Relaxed crystal structures

Pd9Tl2Pb (I4mm), relaxed in r2SCAN:
{"group": "I4mm", "cell": {"a": 4.119, "c": 23.537}, "sites": [["Pd", "2a", 0, 0, 0], ["Pd", "2a", 0, 0, 0.1678], ["Pd", "2a", 0, 0, 0.3369], ["Pd", "4b", 0, 0.5, 0.0835], ["Pd", "4b", 0, 0.5, 0.252], ["Pd", "4b", 0, 0.5, 0.4183], ["Tl", "2a", 0, 0, 0.5017], ["Tl", "2a", 0, 0, 0.6669], ["Pb", "2a", 0, 0, 0.834]]}

Pd3Tl (Pm-3m), relaxed in PBE:
{"group": "Pm-3m", "cell": {"a": 4.085}, "sites": [["Tl", "1a", 0, 0, 0], ["Pd", "3c", 0, 0.5, 0.5]]}

Pd13Tl3 (P4/mmm), relaxed in r2SCAN:
{"group": "P4/mmm", "cell": {"a": 4.013, "c": 16.021}, "sites": [["Tl", "1a", 0, 0, 0], ["Tl", "2g", 0, 0, 0.2549], ["Pd", "1c", 0.5, 0.5, 0], ["Pd", "4i", 0, 0.5, 0.1283], ["Pd", "2h", 0.5, 0.5, 0.2567], ["Pd", "4i", 0, 0.5, 0.3814], ["Pd", "1b", 0, 0, 0.5], ["Pd", "1d", 0.5, 0.5, 0.5]]}

Pd3Tl (R-3m), relaxed in r2SCAN:
{"group": "R-3m", "cell": {"a": 5.75, "c": 27.772}, "sites": [["Tl", "6c", 0, 0, 0.1251], ["Tl", "6c", 0, 0, 0.2916], ["Pd", "18h", 0.4972, 0.5028, 0.1248], ["Pd", "18h", 0.5004, 0.4996, 0.2918]]}

Pd11Tl5 (I4/mmm), relaxed in r2SCAN:
{"group": "I4/mmm", "cell": {"a": 8.348, "c": 7.862}, "sites": [["Tl", "2a", 0, 0, 0], ["Tl", "8h", 0.2659, 0.2659, 0], ["Pd", "2b", 0, 0, 0.5], ["Pd", "4c", 0, 0.5, 0], ["Pd", "16n", 0, 0.2513, 0.2399]]}

Pd13Tl3 (Im-3m), relaxed in r2SCAN:
{"group": "Im-3m", "cell": {"a": 8.02}, "sites": [["Pd", "2a", 0, 0, 0], ["Tl", "6b", 0, 0.5, 0.5], ["Pd", "24h", 0, 0.2479, 0.2479]]}

Pd7TlH (F-43m), relaxed in r2SCAN:
{"group": "F-43m", "cell": {"a": 7.999}, "sites": [["Tl", "4a", 0, 0, 0], ["Pd", "4b", 0.5, 0.5, 0.5], ["Pd", "24g", 0.5013, 0.25, 0.25], ["H", "4c", 0.25, 0.25, 0.25]]}

Pd9Tl2Pb (P4/mmm), relaxed in r2SCAN:
{"group": "P4/mmm", "cell": {"a": 4.048, "c": 12.212}, "sites": [["Pb", "1a", 0, 0, 0], ["Tl", "2g", 0, 0, 0.3347], ["Pd", "1c", 0.5, 0.5, 0], ["Pd", "4i", 0, 0.5, 0.1671], ["Pd", "2h", 0.5, 0.5, 0.3324], ["Pd", "2e", 0, 0.5, 0.5]]}

Pd3Tl (I4/mmm), relaxed in r2SCAN:
{"group": "I4/mmm", "cell": {"a": 4.09, "c": 31.657}, "sites": [["Tl", "4e", 0, 0, 0.0626], ["Tl", "4e", 0, 0, 0.1878], ["Pd", "4e", 0, 0, 0.3114], ["Pd", "4e", 0, 0, 0.4368], ["Pd", "4c", 0, 0.5, 0], ["Pd", "8g", 0, 0.5, 0.1258], ["Pd", "4d", 0, 0.5, 0.25]]}

Pd11Tl5 (P4/mmm), relaxed in r2SCAN:
{"group": "P4/mmm", "cell": {"a": 4.194, "c": 15.579}, "sites": [["Tl", "1a", 0, 0, 0], ["Tl", "2g", 0, 0, 0.2443], ["Pd", "1c", 0.5, 0.5, 0], ["Pd", "4i", 0, 0.5, 0.1235], ["Pd", "2h", 0.5, 0.5, 0.248], ["Pd", "4i", 0, 0.5, 0.3718], ["Tl", "1b", 0, 0, 0.5], ["Tl", "1d", 0.5, 0.5, 0.5]]}

Pd3Tl (I4/mmm), relaxed in PBE:
{"group": "I4/mmm", "cell": {"a": 4.142, "c": 23.807}, "sites": [["Tl", "2a", 0, 0, 0], ["Tl", "4e", 0, 0, 0.1668], ["Pd", "2b", 0, 0, 0.5], ["Pd", "4e", 0, 0, 0.3321], ["Pd", "8g", 0, 0.5, 0.084], ["Pd", "4d", 0, 0.5, 0.25]]}

Pd3Tl (I4/mmm), relaxed in r2SCAN:
{"group": "I4/mmm", "cell": {"a": 4.174, "c": 7.585}, "sites": [["Tl", "2a", 0, 0, 0], ["Pd", "2b", 0, 0, 0.5], ["Pd", "4d", 0, 0.5, 0.25]]}

Pd3Tl (Fm-3m), relaxed in r2SCAN:
{"group": "Fm-3m", "cell": {"a": 6.426}, "sites": [["Tl", "4a", 0, 0, 0], ["Pd", "4b", 0.5, 0.5, 0.5], ["Pd", "8c", 0.25, 0.25, 0.25]]}
